Relaxed surfaces of TiRa4O6 (Cmcm)

Miller indices refer to the conventional cell with roughly a = 5.8 Å, b = 5.8 Å, c = 25.1 Å. A slab's termination, or an adsorbate's site, needn't be the most stable one. Unless it was free, the lattice is the bulk crystal's, which may come from another functional.

A (311) slab (72 O, 48 Ra and 12 Ti atoms), relaxed in r2SCAN with the first 50 atoms held:
132
Lattice="9.156 0 0 -3.6585 25.1947 0 0 0 26.8653" pbc="T T F"
Ra 5.027 8.15 11.465
Ra -1.368 20.748 11.469
O 0.556 6.166 11.603
O 3.103 18.764 11.62
Ra 5.027 4.182 11.754
Ra -1.368 16.78 11.758
O 5.021 1.233 11.966
O -1.363 13.831 11.974
Ra -1.376 11.084 12.169
Ra 1.376 23.681 12.17
O 7.859 8.191 12.405
O 1.297 20.784 12.354
Ti 7.69 6.23 12.492
O 5.877 18.825 12.455
O 3.279 6.237 12.589
O 1.297 16.872 12.639
Ti 1.466 18.832 12.553
O 7.859 4.278 12.69
Ra 7.78 1.381 12.874
Ra 1.376 13.978 12.875
O 1.363 11.231 13.07
O 4.135 23.829 13.078
Ra 1.368 8.283 13.287
Ra 4.129 20.88 13.29
O 6.053 6.298 13.424
O -0.556 18.897 13.442
Ra 1.368 4.315 13.575
Ra 4.129 16.912 13.579
O 1.363 1.365 13.787
O 4.135 13.963 13.795
Ra 4.122 11.216 13.99
Ra -2.283 23.814 13.991
O 4.2 8.323 14.227
O -2.361 20.917 14.176
Ti 4.031 6.363 14.313
O 2.218 18.957 14.276
O -0.38 6.37 14.41
Ti -2.192 18.964 14.374
O 4.2 4.41 14.511
O -2.361 17.004 14.46
Ra 4.122 1.513 14.695
Ra 6.873 14.111 14.696
O 6.86 11.364 14.892
O 0.476 23.962 14.899
Ra 6.866 8.415 15.108
Ra 0.47 21.012 15.112
O 2.394 6.43 15.245
O 4.942 19.029 15.263
Ra 6.866 4.447 15.396
Ra 0.47 17.044 15.4
O 7.616 5.889 8.141
Ra 5.914 16.488 8.198
O 0.046 19.947 8.151
Ra 3.265 3.99 8.268
Ra -0.157 23.679 8.502
Ra 6.139 10.743 8.576
O -0.454 16.79 8.585
O 3.544 1.021 8.699
O 6.249 13.923 8.7
O 6.048 7.992 8.917
O 5.726 4.09 9.006
O 1.494 5.94 8.984
Ti 6.12 6.087 9.035
O 4.05 18.472 9.043
Ti -0.563 18.559 9.06
Ra 6.033 1.298 9.32
Ra -0.431 13.707 9.257
Ra -0.311 7.949 9.443
Ra 2.346 20.588 9.52
O -0.621 11.01 9.568
O 2.208 23.52 9.599
O -2.303 18.687 9.712
Ra -0.358 4.146 9.898
O 4.12 6.083 9.87
Ra 2.332 16.617 10
Ra 2.212 10.96 10.434
Ra 4.951 23.587 10.404
O 8.573 1.055 10.476
O 2.16 13.771 10.46
Ti 2.326 6.251 10.551
O 0.451 18.666 10.598
Ti 5.01 18.8 10.604
O 4.93 20.673 10.592
O 2.266 8.166 10.655
O 5.075 16.613 10.73
O 2.369 3.958 10.752
O 6.912 6.072 10.759
O 4.99 11.01 10.84
O -1.335 23.514 10.796
Ra 2.241 1.255 11.007
Ra 5.008 13.824 10.999
Ra 0.489 11.371 15.867
Ra 3.256 23.939 15.858
O 0.507 14.184 16.026
O 6.832 1.681 16.069
O 0.422 8.581 16.136
O -1.415 19.123 16.106
O 3.129 21.237 16.113
O 3.231 17.029 16.211
O 0.568 4.522 16.273
Ti 0.487 6.394 16.261
O 5.046 6.528 16.268
Ti 3.172 18.944 16.314
O 3.337 11.424 16.405
Ra 3.286 14.234 16.431
O -3.075 24.14 16.389
Ra 0.547 1.608 16.462
Ra 3.165 8.577 16.865
O 1.378 19.112 16.995
Ra 5.856 21.048 16.967
O 7.801 6.507 17.154
O 3.29 1.674 17.267
Ra 3.151 4.607 17.346
O 6.118 14.185 17.297
Ra 5.809 17.246 17.422
Ra -0.535 23.897 17.546
Ra 5.929 11.488 17.609
Ti 6.061 6.635 17.805
O 1.447 6.723 17.822
Ti -0.623 19.107 17.831
O -0.55 17.203 17.948
O 4.003 19.254 17.881
O -0.229 21.104 17.86
O -0.752 11.271 18.165
O 1.954 24.174 18.166
O 5.951 8.405 18.28
Ra -0.642 14.452 18.289
Ra 5.655 1.516 18.363
Ra 2.233 21.205 18.597
O 5.451 5.248 18.714
Ra -0.417 8.706 18.668
O -2.118 19.305 18.724

A (010) slab (48 O, 32 Ra and 8 Ti atoms), relaxed in r2SCAN with the first 40 atoms held:
88
Lattice="5.7725 0 0 0 25.1284 0 0 0 27.32" pbc="T T F"
O 0 4.321 12.13
O 0 8.244 12.13
Ti 2.886 18.846 12.115
O 2.886 1.336 12.224
Ra 0 1.418 12.213
Ra 2.886 4.293 12.218
Ra 2.886 8.271 12.218
Ra 0 11.147 12.213
O 2.886 11.228 12.224
O 0 13.9 12.199
Ra 2.886 13.982 12.21
Ra 0 16.857 12.206
Ra 0 20.836 12.206
Ra 2.886 23.711 12.21
O 0 23.792 12.199
Ti 0 6.282 12.309
O 2.886 16.885 12.293
O 2.886 20.808 12.293
O 1.403 6.282 13.567
O 4.37 6.282 13.567
O 1.403 18.846 13.753
O 4.37 18.846 13.753
O 2.886 4.321 15.027
O 2.886 8.244 15.027
Ti 0 18.846 15.011
O 0 1.336 15.121
Ra 2.886 1.418 15.11
Ra 0 4.293 15.114
Ra 0 8.271 15.114
Ra 2.886 11.147 15.11
O 0 11.228 15.121
O 2.886 13.9 15.096
Ra 0 13.982 15.107
Ra 2.886 16.857 15.102
Ra 2.886 20.836 15.102
Ra 0 23.711 15.107
O 2.886 23.792 15.096
Ti 2.886 6.282 15.205
O 0 16.885 15.19
O 0 20.808 15.19
O 1.413 18.846 8.108
O 4.36 18.846 8.108
O 2.886 4.644 8.703
O 2.886 7.92 8.703
Ra 2.886 16.958 9.113
Ra 2.886 20.735 9.113
Ra 0 4.19 9.241
Ra 0 8.374 9.241
Ti 0 18.846 9.158
Ra 2.886 1.312 9.386
Ra 2.886 11.252 9.386
Ra 0 14.171 9.405
Ra 0 23.521 9.405
Ti 2.886 6.282 9.484
O 2.886 13.719 9.535
O 0 16.746 9.519
O 0 20.946 9.519
O 2.886 23.973 9.535
O 0 1.672 9.561
O 0 10.892 9.561
O 1.428 6.282 10.585
O 4.345 6.282 10.585
O 1.489 18.846 10.922
O 4.283 18.846 10.922
O 1.489 6.282 16.398
O 4.283 6.282 16.398
O 1.428 18.846 16.735
O 4.345 18.846 16.735
O 2.886 1.155 17.785
O 0 4.182 17.801
O 0 8.382 17.801
O 2.886 11.409 17.785
O 0 14.237 17.759
Ti 2.886 18.846 17.836
O 0 23.456 17.759
Ra 0 1.607 17.915
Ra 0 10.957 17.915
Ra 2.886 13.876 17.934
Ra 2.886 23.817 17.934
Ra 0 16.754 18.079
Ra 0 20.938 18.079
Ra 2.886 4.394 18.207
Ti 0 6.282 18.162
Ra 2.886 8.171 18.207
O 2.886 17.208 18.617
O 2.886 20.484 18.617
O 1.413 6.282 19.212
O 4.36 6.282 19.212

A (133) slab (72 O, 48 Ra and 12 Ti atoms), relaxed in r2SCAN with the first 50 atoms held:
132
Lattice="9.1303 0 0 1.8376 25.7219 0 0 0 26.5067" pbc="T T F"
Ra 6.852 1.874 11.321
Ra 7.772 14.735 11.319
O 8.748 6.838 11.391
O 9.532 19.666 11.538
Ra 1.378 11.769 11.61
Ra 2.297 24.631 11.607
O 6.878 4.726 11.865
Ra 4.113 8.764 11.895
Ra 5.036 21.627 11.884
O 7.746 17.554 12.015
O 0.455 1.596 12.208
O 1.382 14.462 12.186
O 2.279 6.648 12.261
Ti 7.802 19.507 12.269
Ti 6.822 6.606 12.449
O 4.111 11.651 12.532
O 3.215 19.465 12.457
O 5.038 24.517 12.509
O 6.878 8.559 12.702
Ra 0.457 4.486 12.834
Ra 1.38 17.349 12.823
O 7.746 21.387 12.853
Ra 3.196 1.482 13.11
Ra 4.116 14.344 13.108
O 5.092 6.447 13.18
O 5.876 19.275 13.327
Ra 6.852 11.378 13.399
Ra 7.772 24.239 13.396
O 3.222 4.335 13.653
Ra 9.588 8.373 13.684
Ra 10.51 21.236 13.672
O 4.09 17.163 13.804
O 5.93 1.205 13.997
O 7.753 6.256 14.049
O 6.856 14.071 13.974
Ti 4.146 19.115 14.058
Ti 3.166 6.215 14.238
O 8.689 19.074 14.246
O 9.586 11.26 14.321
O 10.512 24.126 14.298
O 3.222 8.168 14.491
Ra 5.932 4.095 14.623
Ra 6.855 16.958 14.612
O 4.09 20.996 14.642
Ra 8.67 1.091 14.899
Ra 9.59 13.953 14.896
O 1.436 6.055 14.969
O 2.22 18.884 15.116
Ra 3.196 10.987 15.188
Ra 4.116 23.848 15.185
O 5.789 6.551 7.755
Ra 8.004 0.031 8.09
Ra 8.939 12.85 8.11
O 7.656 20.591 8.105
Ra 2.227 9.359 8.388
Ra 3.202 22.251 8.426
O 6.02 18.476 8.541
O 9.587 7.446 8.901
Ra 8.762 18.159 8.917
Ti 6.139 20.231 8.924
O 10.562 20.25 8.938
O 8.114 2.307 9.007
Ti 5.006 7.492 8.997
O 5.004 9.351 8.967
O 9.063 15.114 8.989
Ra 7.802 5.259 9.091
O 2.134 12.254 9.052
O 3.026 25.152 9.055
O 5.625 22.214 9.192
O 3.267 7.119 9.521
Ra 1.499 2.322 9.643
Ra 2.417 15.209 9.646
O 4.067 20.044 9.766
Ra 4.942 12.131 9.878
Ra 5.868 24.969 9.872
Ra 8.764 21.985 10.055
O 1.333 5.008 10.179
Ra 7.852 9.11 10.151
O 8.666 24.953 10.216
O 7.769 12.046 10.265
O 2.235 17.875 10.275
Ti 2.351 19.771 10.412
Ti 1.288 6.86 10.489
O 5.987 7.029 10.491
O 4.005 1.843 10.742
O 4.938 14.628 10.723
O 6.862 19.952 10.671
O 1.495 9.138 10.836
Ra 5.056 17.692 10.902
O 2.311 21.922 10.953
Ra 4.082 4.874 11.09
Ra 6.886 20.848 15.417
O 8.657 3.8 15.554
Ra 5.912 8.029 15.605
O 9.473 16.584 15.67
O 4.106 5.77 15.836
O 6.03 11.094 15.783
O 6.963 23.879 15.765
O 4.981 18.693 16.016
Ti 9.68 18.862 16.018
Ti 8.617 5.951 16.095
O 8.733 7.847 16.231
O 3.199 13.676 16.242
O 2.302 0.769 16.291
O 9.635 20.714 16.328
Ra 3.116 16.612 16.356
Ra 2.203 3.737 16.452
Ra 5.1 0.753 16.634
Ra 6.026 13.591 16.629
O 6.901 5.678 16.74
Ra 8.551 10.513 16.86
Ra 9.469 23.4 16.864
O 7.701 18.603 16.986
O 5.343 3.508 17.314
Ra 3.166 20.463 17.416
O 7.942 0.57 17.452
O 1.905 10.608 17.518
O 8.834 13.467 17.455
O 5.964 16.371 17.54
Ti 5.962 18.23 17.51
O 2.854 23.414 17.5
O 0.406 5.472 17.569
Ti 4.829 5.491 17.583
Ra 2.205 7.563 17.59
O 1.381 18.276 17.606
O 4.948 7.246 17.966
Ra 7.766 3.471 18.081
Ra 8.741 16.363 18.119
O 3.312 5.131 18.402
Ra 2.029 12.872 18.396
Ra 2.964 25.691 18.417
O 5.179 19.171 18.752
